Relaxed point defects in PbMg38O39 (I4/m)

Each is one defect in a periodic cell, named by the atoms that it adds and removes. Nearby atoms may have rearranged, and its site needn't be the most stable one. Unless it was free, the lattice is the bulk crystal's, which may come from another functional.

One O vacancy (Mg38O38Pb, charge +2), loosely relaxed in r2SCAN:
77
Lattice="5.4095 5.4095 -6.3644 5.4095 5.4095 6.3644 5.4095 -5.4095 -6.3644" pbc="T T T"
O 8.782 -0.409 -8.548
Mg 8.331 1.655 -8.504
O 10.406 2.04 -8.549
Mg 12.47 2.49 -8.504
Mg 10.818 0.004 -8.324
Mg 7.121 -2.848 -6.395
O 6.674 -0.826 -6.379
Mg 8.744 -0.411 -6.354
Mg 6.271 1.193 -6.392
O 8.351 1.647 -6.375
Mg 10.404 2.077 -6.355
O 12.462 2.472 -6.374
O 5.858 3.192 -6.389
Mg 7.965 3.701 -6.395
O 9.988 4.148 -6.379
Mg 12.007 4.55 -6.393
O 14.007 4.966 -6.39
O 10.818 0.003 -6.332
Pb 5.412 5.402 -5.996
O 7.038 -2.957 -4.281
O 4.553 -1.194 -4.25
Mg 6.666 -0.819 -4.251
Mg 4.152 0.825 -4.25
O 3.778 2.962 -4.279
O 7.859 3.783 -4.279
Mg 9.996 4.155 -4.251
O 12.015 4.557 -4.25
O 13.777 7.042 -4.281
Mg 4.944 -3.117 -4.237
O 8.752 -0.427 -4.225
Mg 10.818 0.003 -4.239
O 6.264 1.2 -4.249
Mg 8.345 1.636 -4.246
O 10.387 2.07 -4.227
Mg 12.452 2.475 -4.246
Mg 5.872 3.124 -4.237
Mg 13.938 4.948 -4.237
Mg 7.697 5.876 -4.237
O 9.62 6.268 -4.249
Mg 11.639 6.669 -4.25
O 5.821 3.376 -2.183
O 7.445 5.825 -2.184
O 2.508 -1.665 -2.131
Mg 4.57 -1.219 -2.125
O 6.637 -0.853 -2.143
Mg 8.705 -0.431 -2.124
Mg 2.112 0.435 -2.123
O 4.18 0.86 -2.143
Mg 6.247 1.225 -2.124
O 8.309 1.67 -2.131
Mg 10.385 2.117 -2.127
O 12.485 2.511 -2.131
Mg 3.756 2.926 -2.138
Mg 7.895 3.76 -2.139
O 9.961 4.183 -2.144
Mg 12.041 4.574 -2.125
Mg 9.596 6.251 -2.123
O 11.675 6.641 -2.144
O 9.15 8.313 -2.13
Mg 11.251 8.709 -2.12
O 10.817 0.004 -1.986
O 2.217 0.452 -0.025
Mg 4.217 0.865 -0.028
O 6.235 1.268 -0.014
Mg 8.257 1.715 -0.031
O 10.369 2.219 -0.029
O 3.766 2.945 -0.009
Mg 5.823 3.339 0.012
O 7.877 3.77 -0.01
Mg 9.957 4.222 -0.029
Mg 7.483 5.827 0.011
O 9.552 6.24 -0.014
Mg 9.109 8.264 -0.029
Mg 3.774 2.939 2.119
O 5.839 3.346 2.142
Mg 7.882 3.779 2.119
O 7.475 5.842 2.141

One O vacancy (Mg38O38Pb, charge +1, atomic moments summing to 0.5 μB), loosely relaxed in r2SCAN:
77
Lattice="5.4095 5.4095 -6.3644 5.4095 5.4095 6.3644 5.4095 -5.4095 -6.3644" pbc="T T T"
Pb 10.818 0.003 -12.369
O 8.747 -0.416 -8.516
Mg 8.325 1.659 -8.495
O 10.398 2.074 -8.516
Mg 12.474 2.496 -8.494
Mg 10.818 0.003 -8.408
Mg 7.112 -2.857 -6.383
O 6.672 -0.822 -6.374
Mg 8.747 -0.412 -6.367
O 10.818 0.003 -6.361
Mg 6.271 1.188 -6.386
O 8.351 1.647 -6.372
Mg 10.403 2.074 -6.368
O 12.462 2.471 -6.372
O 5.868 3.138 -6.379
Mg 7.959 3.708 -6.383
O 9.994 4.15 -6.374
Mg 12.004 4.55 -6.386
O 13.955 4.955 -6.379
O 7.057 -2.937 -4.266
Mg 10.818 0.003 -4.255
O 3.761 2.943 -4.266
O 7.878 3.765 -4.266
O 13.758 7.06 -4.266
Mg 4.954 -3.151 -4.221
O 4.555 -1.198 -4.239
Mg 6.665 -0.824 -4.247
O 8.737 -0.425 -4.249
Mg 4.152 0.83 -4.247
O 6.262 1.204 -4.239
Mg 8.344 1.641 -4.247
O 10.39 2.085 -4.249
Mg 12.457 2.477 -4.247
Mg 5.864 3.156 -4.221
Mg 9.991 4.155 -4.247
O 12.019 4.559 -4.239
Mg 13.971 4.958 -4.221
Mg 7.664 5.868 -4.22
O 9.617 6.265 -4.239
Mg 11.645 6.669 -4.247
O 10.818 0.003 -2.186
O 5.828 3.341 -2.151
O 7.479 5.832 -2.151
O 2.5 -1.661 -2.124
Mg 4.567 -1.221 -2.121
O 6.638 -0.848 -2.144
Mg 8.722 -0.423 -2.131
Mg 2.095 0.429 -2.13
O 4.179 0.854 -2.144
Mg 6.25 1.227 -2.121
O 8.317 1.668 -2.124
Mg 10.391 2.099 -2.131
O 12.483 2.503 -2.125
Mg 3.752 2.919 -2.13
Mg 7.902 3.757 -2.13
O 9.967 4.183 -2.144
Mg 12.042 4.571 -2.121
Mg 9.594 6.254 -2.121
O 11.669 6.641 -2.145
O 9.154 8.322 -2.124
Mg 11.245 8.726 -2.13
O 2.272 0.461 -0.014
Mg 4.223 0.866 -0.021
O 6.232 1.265 -0.01
Mg 8.267 1.707 -0.018
O 10.359 2.276 -0.015
O 3.764 2.945 -0.007
Mg 5.823 3.341 -0.003
O 7.876 3.769 -0.008
Mg 9.956 4.227 -0.021
Mg 7.48 5.827 -0.003
O 9.555 6.236 -0.01
Mg 9.114 8.272 -0.018
Mg 3.77 2.939 2.117
O 5.837 3.33 2.116
Mg 7.882 3.774 2.117
O 7.49 5.84 2.116

One Mg vacancy (Mg37O39Pb, charge -2), loosely relaxed in r2SCAN:
77
Lattice="5.4095 5.4095 -6.3644 5.4095 5.4095 6.3644 5.4095 -5.4095 -6.3644" pbc="T T T"
O 7.215 -2.904 -8.47
O 8.734 -0.412 -8.471
Mg 8.314 1.64 -8.482
O 10.395 2.096 -8.471
Mg 12.488 2.504 -8.482
Mg 7.065 -2.857 -6.399
O 6.669 -0.811 -6.366
Mg 8.735 -0.41 -6.373
Mg 6.269 1.204 -6.359
O 8.335 1.648 -6.384
Mg 10.399 2.086 -6.392
O 12.476 2.474 -6.382
O 5.874 3.142 -6.355
Mg 7.94 3.719 -6.361
O 9.992 4.163 -6.381
Mg 12 4.544 -6.361
O 13.919 4.937 -6.346
O 10.395 2.082 -4.408
O 8.714 -0.423 -4.275
Mg 10.808 0.055 -4.307
O 3.762 2.925 -4.252
Mg 4.983 -3.284 -4.173
O 7.091 -2.909 -4.229
O 4.554 -1.193 -4.188
Mg 6.638 -0.829 -4.247
Mg 4.165 0.848 -4.245
O 6.244 1.234 -4.239
Mg 8.39 1.667 -4.182
Mg 12.405 2.478 -4.181
Mg 5.845 3.313 -4.227
O 7.911 3.742 -4.238
Mg 9.995 4.096 -4.169
O 12.043 4.554 -4.217
Mg 14.12 4.977 -4.209
Mg 7.523 5.832 -4.209
O 9.583 6.259 -4.234
Mg 11.652 6.629 -4.247
O 13.722 7.058 -4.228
O 5.42 5.4 -4.051
Mg 8.73 -0.381 -2.185
Mg 2.072 0.457 -2.184
Mg 11.258 8.673 -2.172
O 2.511 -1.675 -2.12
Mg 4.562 -1.225 -2.12
O 6.633 -0.86 -2.142
O 4.187 0.841 -2.133
Mg 6.231 1.233 -2.126
O 8.193 1.617 -2.105
Mg 3.767 2.92 -2.115
O 5.827 3.315 -2.105
Mg 7.986 3.693 -2.112
O 9.946 4.317 -2.119
Mg 12.001 4.492 -2.118
Mg 5.429 5.393 -2.074
O 7.49 5.846 -2.105
Mg 9.569 6.266 -2.126
O 11.666 6.649 -2.138
O 9.15 8.318 -2.119
Pb 10.782 0.166 -0.17
Mg 9.964 4.217 -0.053
O 2.3 0.447 0.015
Mg 4.216 0.853 0.012
O 6.221 1.243 0.008
Mg 8.309 1.715 -0.035
O 3.768 2.946 0.012
Mg 5.831 3.323 -0.003
O 7.878 3.767 -0.002
O 5.413 5.397 -0.019
Mg 7.492 5.835 -0.008
O 9.559 6.253 0.013
Mg 9.129 8.303 0.011
O 10.349 2.354 0.224
Mg 3.761 2.921 2.108
O 5.848 3.27 2.066
Mg 7.904 3.751 2.113
O 7.509 5.838 2.089
O 5.456 5.193 3.959

One interstitial O atom (Mg38O40Pb, charge -2), loosely relaxed in r2SCAN:
79
Lattice="5.4095 5.4095 -6.3644 5.4095 5.4095 6.3644 5.4095 -5.4095 -6.3644" pbc="T T T"
Mg 8.323 1.669 -8.462
Mg 12.474 2.484 -8.469
O 8.813 -0.298 -8.418
Mg 10.829 0.023 -8.391
O 10.407 2.131 -8.441
O 6.647 -0.845 -6.363
Mg 8.734 -0.415 -6.372
Mg 6.268 1.154 -6.363
Mg 10.399 2.076 -6.36
O 12.47 2.451 -6.385
O 5.95 3.047 -6.422
O 10.02 4.112 -6.379
Mg 11.982 4.568 -6.385
O 13.865 4.952 -6.402
Mg 7.145 -2.838 -6.283
O 8.362 1.641 -6.347
Mg 7.946 3.694 -6.345
Mg 12.499 2.543 -4.363
O 3.906 2.939 -4.399
O 8.663 -0.444 -4.302
Mg 4.183 0.873 -4.259
O 10.388 2.076 -4.274
Mg 5.872 3.335 -4.274
Mg 9.976 4.181 -4.255
O 11.982 4.658 -4.345
O 7.069 -2.911 -4.215
O 4.551 -1.18 -4.174
Mg 6.621 -0.843 -4.231
O 6.261 1.215 -4.223
Mg 8.311 1.63 -4.245
O 7.92 3.676 -4.173
Mg 14.119 4.955 -4.203
O 9.603 6.262 -4.162
Mg 11.638 6.644 -4.239
O 13.664 7.053 -4.162
Mg 4.942 -3.324 -4.145
Mg 7.523 5.806 -4.15
O 5.45 5.439 -3.952
O 12.868 2.952 -2.598
Mg 2.157 0.475 -2.226
Mg 10.325 2.124 -2.223
Mg 3.844 2.977 -2.152
Mg 12.087 4.604 -2.172
O 2.499 -1.645 -2.128
Mg 4.563 -1.226 -2.112
O 6.622 -0.844 -2.147
Mg 8.669 -0.464 -2.146
O 4.186 0.858 -2.125
Mg 6.242 1.242 -2.128
O 8.309 1.645 -2.116
O 5.846 3.309 -2.095
Mg 7.89 3.728 -2.092
O 9.97 4.153 -2.122
O 7.511 5.814 -2.07
Mg 9.578 6.22 -2.097
O 11.656 6.613 -2.126
O 9.109 8.251 -2.107
Mg 11.242 8.672 -2.149
O 11.793 1.543 -1.256
Pb 10.86 0.075 -0.051
Mg 4.2 0.848 0.024
O 6.194 1.272 -0.026
Mg 8.233 1.652 0.048
O 3.761 2.933 0.016
Mg 5.816 3.32 0.009
O 7.822 3.778 0.003
Mg 9.943 4.177 0.026
O 5.411 5.408 0.022
Mg 7.499 5.817 0.008
O 9.568 6.195 -0.001
Mg 9.197 8.325 -0.037
O 2.406 0.239 0.278
O 10.062 2.292 0.302
O 5.836 3.267 2.071
Mg 7.905 3.736 2.114
Mg 5.396 5.379 2.066
O 7.502 5.833 2.086
Mg 3.757 2.909 2.152
O 5.202 5.119 3.947

One interstitial O atom (Mg38O40Pb, charge -1, atomic moments summing to 0.9 μB), loosely relaxed in r2SCAN:
79
Lattice="5.4095 5.4095 -6.3644 5.4095 5.4095 6.3644 5.4095 -5.4095 -6.3644" pbc="T T T"
Mg 8.321 1.669 -8.466
O 10.406 2.112 -8.456
Mg 12.475 2.48 -8.472
O 8.794 -0.323 -8.446
Mg 10.822 0.017 -8.419
Pb 5.482 -5.294 -6.449
O 6.647 -0.84 -6.364
Mg 8.734 -0.41 -6.377
O 10.813 0.002 -6.354
Mg 6.257 1.183 -6.357
O 8.343 1.65 -6.352
Mg 10.403 2.073 -6.364
O 12.478 2.462 -6.38
O 5.898 3.122 -6.384
O 10.03 4.113 -6.371
Mg 12.013 4.567 -6.376
O 13.948 4.949 -6.376
Mg 7.146 -2.83 -6.251
Mg 7.958 3.694 -6.332
O 3.856 2.935 -4.351
O 8.667 -0.443 -4.301
Mg 4.175 0.862 -4.252
O 10.392 2.075 -4.266
Mg 12.496 2.524 -4.349
Mg 9.989 4.175 -4.254
O 12.019 4.642 -4.319
Mg 4.939 -3.3 -4.157
O 7.066 -2.919 -4.214
O 4.552 -1.186 -4.173
Mg 6.623 -0.836 -4.231
O 6.251 1.224 -4.226
Mg 8.307 1.631 -4.249
Mg 5.858 3.315 -4.246
O 7.919 3.679 -4.177
Mg 14.118 4.972 -4.205
Mg 7.54 5.797 -4.16
O 9.612 6.252 -4.171
Mg 11.645 6.647 -4.241
O 13.674 7.06 -4.174
O 5.426 5.411 -4.029
O 12.806 2.914 -2.529
Mg 8.676 -0.471 -2.163
Mg 2.173 0.386 -2.216
Mg 10.29 2.124 -2.223
Mg 11.228 8.67 -2.159
O 2.496 -1.662 -2.118
Mg 4.578 -1.237 -2.103
O 6.637 -0.843 -2.134
O 4.179 0.85 -2.122
Mg 6.242 1.239 -2.122
O 8.306 1.64 -2.113
Mg 3.834 2.959 -2.14
O 5.837 3.313 -2.103
Mg 7.886 3.732 -2.094
O 9.974 4.154 -2.122
Mg 12.07 4.629 -2.15
O 7.497 5.81 -2.088
Mg 9.571 6.223 -2.101
O 11.65 6.634 -2.112
O 9.111 8.255 -2.109
O 11.85 1.593 -1.321
Mg 4.216 0.837 0.025
O 6.218 1.261 -0.021
Mg 8.24 1.678 0.045
O 3.755 2.926 0.009
Mg 5.814 3.324 0.006
O 7.829 3.779 0.002
Mg 9.944 4.195 0.025
Mg 7.488 5.816 0.005
O 9.564 6.213 0.002
Mg 9.17 8.302 -0.023
O 2.404 0.246 0.256
O 10.092 2.299 0.271
Mg 3.759 2.904 2.146
O 5.832 3.271 2.073
Mg 7.899 3.733 2.111
Mg 5.391 5.377 2.058
O 7.497 5.829 2.099
O 5.217 5.135 3.953

One interstitial Mg atom (Mg39O39Pb, charge +1, atomic moments summing to 0.6 μB), relaxed in r2SCAN:
79
Lattice="5.4095 5.4095 -6.3644 5.4095 5.4095 6.3644 5.4095 -5.4095 -6.3644" pbc="T T T"
Pb 10.731 0.071 -12.525
Mg 9.694 0.791 -9.741
O 8.724 -0.396 -8.567
O 10.361 2.103 -8.527
Mg 12.473 2.494 -8.495
Mg 8.08 1.82 -8.331
O 13.846 4.852 -6.456
Mg 7.175 -2.845 -6.446
O 6.693 -0.787 -6.377
Mg 8.752 -0.399 -6.383
O 8.333 1.655 -6.364
Mg 10.38 2.065 -6.38
O 12.432 2.448 -6.371
O 9.956 4.139 -6.399
Mg 11.917 4.52 -6.449
Mg 6.235 1.204 -6.329
O 5.862 3.132 -6.342
Mg 7.912 3.772 -6.325
Mg 5.196 -2.845 -4.573
Mg 13.787 4.646 -4.501
O 7.112 -2.866 -4.276
O 4.546 -1.115 -4.261
O 8.73 -0.405 -4.266
Mg 10.795 -0.013 -4.28
O 10.385 2.067 -4.271
O 3.727 2.872 -4.275
Mg 9.96 4.144 -4.259
Mg 6.722 -0.731 -4.241
Mg 4.155 0.857 -4.229
O 6.269 1.239 -4.211
Mg 8.355 1.656 -4.246
Mg 12.395 2.394 -4.248
Mg 5.901 3.221 -4.186
O 7.973 3.692 -4.239
O 11.932 4.517 -4.25
Mg 7.599 5.821 -4.178
O 9.578 6.265 -4.234
Mg 11.59 6.655 -4.219
O 13.595 7.133 -4.158
O 5.768 5.143 -3.789
O 10.796 0.026 -2.296
O 6.602 -0.855 -2.172
Mg 8.71 -0.423 -2.15
Mg 10.406 2.099 -2.166
O 12.505 2.509 -2.154
O 9.98 4.198 -2.169
O 2.448 -1.614 -2.094
Mg 4.532 -1.214 -2.145
Mg 2.072 0.431 -2.118
O 4.161 0.844 -2.132
Mg 6.248 1.21 -2.096
O 8.339 1.636 -2.091
Mg 3.771 2.901 -2.14
Mg 7.984 3.679 -2.12
Mg 12.031 4.575 -2.135
Mg 9.586 6.264 -2.135
O 11.603 6.651 -2.111
O 9.142 8.333 -2.137
Mg 11.179 8.789 -2.122
O 5.878 3.199 -2.017
O 7.602 5.839 -2.024
Mg 5.756 5.157 -1.859
O 10.434 2.418 -0.143
Mg 9.943 4.302 -0.102
Mg 9.133 8.236 -0.066
O 2.262 0.494 0.028
Mg 4.196 0.856 -0.007
O 6.217 1.215 0.033
Mg 8.254 1.685 0.02
O 3.771 2.962 -0.026
O 7.885 3.75 0.016
O 5.421 5.389 0.03
O 9.568 6.251 0.008
Mg 5.829 3.256 0.062
Mg 7.532 5.836 0.057
Mg 3.747 2.937 2.109
O 5.798 3.324 2.121
Mg 7.856 3.783 2.132
O 7.486 5.821 2.118

One interstitial Pb atom (Mg38O39Pb2, charge +4), loosely relaxed in r2SCAN:
79
Lattice="5.4095 5.4095 -6.3644 5.4095 5.4095 6.3644 5.4095 -5.4095 -6.3644" pbc="T T T"
O 9.057 -0.366 -8.476
Mg 8.391 1.684 -8.473
O 10.445 2.084 -8.467
Mg 12.466 2.517 -8.452
Pb 7.024 -1.085 -8.184
O 8.328 1.602 -6.362
Mg 10.464 2.012 -6.412
Mg 7.936 3.636 -6.41
O 9.973 4.101 -6.418
Mg 12.042 4.549 -6.41
Pb 5.456 5.396 -6.352
Mg 6.26 1.211 -6.279
O 12.514 2.47 -6.345
O 5.831 3.272 -6.333
O 14.155 4.998 -6.332
Mg 7.181 -2.996 -6.177
Mg 8.901 -0.392 -6.209
O 6.674 -0.878 -6.053
Mg 9.808 3.832 -4.505
Mg 11.866 6.941 -4.509
O 12.028 4.611 -4.429
O 10.428 2.008 -4.251
Mg 12.513 2.424 -4.26
O 7.878 3.688 -4.278
O 9.596 6.258 -4.282
O 7.115 -2.98 -4.173
O 4.594 -1.27 -4.19
O 8.792 -0.444 -4.188
Mg 4.207 0.802 -4.197
O 6.26 1.233 -4.195
Mg 8.299 1.57 -4.213
O 3.754 2.932 -4.189
Mg 5.869 3.256 -4.163
Mg 14.153 4.995 -4.193
O 5.462 5.401 -4.211
O 13.805 7.071 -4.249
Mg 5.024 -3.284 -4.145
Mg 6.672 -0.86 -4.114
Mg 7.588 5.791 -4.14
Mg 10.832 5.388 -3.187
Mg 2.218 0.308 -2.167
Mg 10.392 2.072 -2.185
O 9.828 4.153 -2.169
Mg 11.233 8.717 -2.184
O 2.496 -1.699 -2.108
Mg 4.61 -1.27 -2.107
O 6.685 -0.847 -2.086
Mg 8.711 -0.446 -2.146
O 4.232 0.785 -2.096
Mg 6.299 1.216 -2.11
O 8.377 1.623 -2.109
O 12.523 2.166 -2.069
Mg 3.949 2.795 -2.114
O 5.905 3.307 -2.109
Mg 7.899 3.711 -2.102
Mg 5.538 5.423 -2.062
O 7.497 5.828 -2.07
O 11.549 6.787 -2.136
O 9.139 8.37 -2.056
Mg 9.329 6.447 -1.816
O 6.287 1.278 -0.06
Mg 8.339 1.714 -0.053
Mg 4.244 0.811 -0.01
O 10.453 2.118 0.003
O 3.756 2.922 -0.015
Mg 5.859 3.375 -0.04
O 7.945 3.731 0.03
O 5.476 5.402 0.039
O 2.168 0.354 0.058
Mg 9.969 4.181 0.088
Mg 7.489 5.786 0.085
O 9.591 6.241 0.095
Mg 9.112 8.306 0.099
O 5.855 3.37 2.094
Mg 7.974 3.78 2.139
Mg 5.466 5.392 2.118
O 7.536 5.795 2.141
Mg 3.775 2.915 2.157
O 5.417 5.356 4.234

One interstitial Pb atom (Mg38O39Pb2, charge +2), loosely relaxed in r2SCAN:
79
Lattice="5.4095 5.4095 -6.3644 5.4095 5.4095 6.3644 5.4095 -5.4095 -6.3644" pbc="T T T"
Pb 9.006 -0.092 -10.289
O 10.387 2.121 -8.452
Mg 12.525 2.528 -8.464
Mg 8.31 1.816 -8.322
O 8.755 -0.398 -8.191
Mg 11.75 4.849 -6.687
O 13.715 5.046 -6.631
O 12.475 2.446 -6.372
O 5.995 3.094 -6.404
O 9.955 4.198 -6.382
Mg 7.119 -2.834 -6.313
O 6.687 -0.823 -6.323
Mg 6.368 1.155 -6.33
O 8.388 1.685 -6.3
Mg 10.419 2.108 -6.327
Mg 7.965 3.754 -6.316
Pb 16.177 5.393 -6.34
Mg 8.777 -0.392 -6.242
Mg 13.278 3.774 -5.346
O 3.788 2.759 -4.401
Mg 5.111 -3.113 -4.183
O 7.133 -2.847 -4.211
O 4.579 -1.175 -4.23
Mg 6.671 -0.784 -4.243
O 8.739 -0.395 -4.219
Mg 4.212 0.817 -4.235
O 6.286 1.272 -4.226
Mg 8.343 1.694 -4.218
O 10.359 2.066 -4.21
Mg 5.933 3.301 -4.199
O 7.94 3.778 -4.225
Mg 9.962 4.155 -4.236
O 11.921 4.452 -4.213
Mg 7.635 5.898 -4.163
O 9.619 6.267 -4.22
Mg 11.63 6.709 -4.235
Mg 12.276 2.234 -3.964
O 5.758 5.553 -3.879
O 10.849 0.057 -2.263
Mg 4.525 -1.211 -2.166
O 6.567 -0.805 -2.23
Mg 8.674 -0.39 -2.202
Mg 6.237 1.345 -2.181
Mg 11.309 8.734 -2.196
O 2.497 -1.596 -2.074
Mg 2.149 0.422 -2.069
O 4.182 0.885 -2.106
O 8.305 1.723 -2.116
Mg 10.326 2.138 -2.081
O 5.815 3.371 -2.109
Mg 7.929 3.8 -2.099
O 9.999 4.164 -2.113
Mg 12.043 4.565 -2.055
Mg 9.641 6.186 -2.148
O 11.721 6.631 -2.146
O 9.232 8.336 -2.124
O 12.503 2.5 -2.042
Mg 3.775 2.912 -2.012
O 7.615 5.882 -2.026
Mg 5.601 5.477 -1.911
Mg 9.508 8.036 -0.204
O 2.215 0.488 0.034
Mg 4.153 0.932 0.04
O 6.177 1.355 0.004
Mg 8.235 1.776 -0.024
O 10.374 2.274 0.042
Mg 5.826 3.378 0.034
O 7.885 3.798 0.001
Mg 9.981 4.209 0.016
Mg 7.551 5.839 0.045
O 9.653 6.159 -0.015
O 3.765 2.954 0.056
O 5.458 5.441 0.073
Mg 3.772 2.945 2.148
O 5.824 3.356 2.129
Mg 7.894 3.855 2.117
Mg 5.382 5.381 2.105
O 8.281 1.95 2.153
O 7.51 5.823 2.16

One interstitial Pb atom (Mg38O39Pb2, charge +1, atomic moments summing to 0.7 μB), loosely relaxed in r2SCAN:
79
Lattice="5.4095 5.4095 -6.3644 5.4095 5.4095 6.3644 5.4095 -5.4095 -6.3644" pbc="T T T"
Pb 9.04 0.104 -10.132
Mg 12.548 2.55 -8.455
O 10.474 2.182 -8.392
Mg 8.304 1.847 -8.286
O 8.641 -0.636 -8.125
O 13.716 5.104 -6.672
Mg 11.778 4.788 -6.646
O 5.965 3.083 -6.397
O 9.951 4.186 -6.375
Mg 7.117 -2.851 -6.328
O 6.651 -0.834 -6.294
O 10.87 0.052 -6.31
Mg 6.352 1.148 -6.325
O 8.386 1.675 -6.302
Mg 10.434 2.118 -6.318
O 12.571 2.532 -6.298
Mg 7.946 3.768 -6.303
Pb 16.118 5.381 -6.279
Mg 8.765 -0.421 -6.24
Mg 13.436 3.932 -5.247
Mg 10.793 -0.013 -4.264
O 3.774 2.721 -4.313
Mg 11.632 6.708 -4.266
Mg 5.123 -3.094 -4.18
O 7.133 -2.85 -4.209
O 4.565 -1.182 -4.219
Mg 6.668 -0.783 -4.24
O 8.732 -0.389 -4.227
Mg 4.208 0.804 -4.221
O 6.284 1.268 -4.22
Mg 8.345 1.7 -4.223
O 10.385 2.067 -4.229
Mg 5.904 3.308 -4.179
O 7.968 3.756 -4.229
Mg 9.982 4.151 -4.237
O 11.931 4.493 -4.235
Mg 7.664 5.896 -4.185
O 9.626 6.261 -4.215
Mg 12.335 2.269 -4.039
O 5.851 5.441 -3.908
O 10.824 0.03 -2.266
Mg 4.529 -1.199 -2.15
O 6.573 -0.802 -2.228
Mg 8.689 -0.375 -2.213
Mg 6.238 1.325 -2.165
Mg 9.66 6.184 -2.151
Mg 11.288 8.739 -2.194
O 2.489 -1.602 -2.08
Mg 2.107 0.419 -2.07
O 4.165 0.857 -2.111
O 8.319 1.736 -2.144
Mg 10.359 2.119 -2.095
O 12.458 2.45 -2.065
Mg 3.759 2.876 -2.051
O 5.827 3.358 -2.096
Mg 7.937 3.797 -2.118
O 10.009 4.161 -2.121
Mg 12.051 4.541 -2.061
O 11.722 6.639 -2.138
O 9.226 8.332 -2.124
O 7.635 5.911 -2.018
Mg 5.644 5.473 -1.932
Mg 9.453 8.017 -0.192
Mg 8.209 1.778 -0.058
O 7.875 3.832 -0.052
O 2.222 0.473 0.033
Mg 4.156 0.914 0.024
O 6.142 1.331 -0.043
O 10.384 2.274 0.043
Mg 5.814 3.366 0.019
Mg 9.972 4.198 0.011
Mg 7.558 5.849 0.041
O 9.652 6.15 -0.007
O 3.762 2.915 0.082
O 8.116 2.012 1.926
Mg 3.771 2.939 2.143
O 5.782 3.38 2.12
Mg 7.865 3.869 2.092
O 7.494 5.815 2.144

O in place of one Mg atom (Mg37O40Pb, charge +2), loosely relaxed in r2SCAN:
78
Lattice="5.4095 5.4095 -6.3644 5.4095 5.4095 6.3644 5.4095 -5.4095 -6.3644" pbc="T T T"
O 7.24 -2.895 -8.48
O 8.772 -0.4 -8.479
Mg 8.319 1.646 -8.491
O 10.41 2.079 -8.492
Mg 12.484 2.496 -8.492
Mg 10.404 2.08 -6.466
Mg 7.109 -2.839 -6.422
O 6.664 -0.836 -6.366
Mg 8.757 -0.419 -6.368
Mg 6.24 1.191 -6.387
O 8.337 1.661 -6.353
O 5.837 3.309 -6.36
Mg 7.96 3.706 -6.377
Mg 12.027 4.555 -6.36
O 14.105 4.982 -6.368
O 10.825 0.029 -6.335
O 12.451 2.491 -6.326
O 9.984 4.145 -6.343
Mg 6.647 -0.856 -4.256
O 8.752 -0.4 -4.25
Mg 4.169 0.818 -4.257
O 6.228 1.238 -4.257
Mg 8.215 1.636 -4.288
O 3.778 2.926 -4.265
O 7.903 3.751 -4.26
O 9.57 6.262 -4.258
Mg 4.99 -3.278 -4.171
O 7.086 -2.917 -4.246
O 4.574 -1.241 -4.241
O 10.407 2.021 -4.168
Mg 12.561 2.499 -4.165
Mg 5.83 3.297 -4.213
Mg 9.962 4.263 -4.245
O 12.045 4.548 -4.236
Mg 14.109 4.983 -4.181
O 5.421 5.401 -4.235
Mg 7.523 5.855 -4.2
Mg 11.662 6.647 -4.24
O 13.729 7.052 -4.238
O 9.821 2.419 -2.871
Mg 8.711 -0.468 -2.196
Mg 2.119 0.47 -2.192
Mg 11.275 8.653 -2.172
O 2.514 -1.676 -2.112
Mg 4.566 -1.24 -2.131
O 6.656 -0.844 -2.124
O 4.18 0.817 -2.122
Mg 6.172 1.213 -2.132
O 8.25 1.567 -2.119
Mg 3.787 2.924 -2.108
O 5.85 3.324 -2.123
Mg 7.915 3.763 -2.13
O 9.994 4.312 -2.108
Mg 12.073 4.509 -2.114
Mg 5.42 5.403 -2.085
O 7.483 5.832 -2.12
Mg 9.559 6.314 -2.121
O 11.656 6.646 -2.119
O 9.145 8.319 -2.111
Pb 10.804 0.069 -0.086
O 2.125 0.428 -0.009
Mg 4.2 0.861 -0.014
O 6.263 1.234 -0.018
Mg 8.288 1.716 0.026
O 3.782 2.921 0.009
Mg 5.839 3.324 -0.002
O 7.918 3.739 -0.021
Mg 9.989 4.161 -0.013
Mg 7.489 5.821 0.01
O 9.568 6.243 -0.009
Mg 9.114 8.265 0.011
O 10.385 2.124 0.155
Mg 3.746 2.909 2.095
O 5.845 3.299 2.105
Mg 7.923 3.739 2.126
Mg 5.442 5.323 2.121
O 7.49 5.824 2.115
O 5.445 5.225 4.183
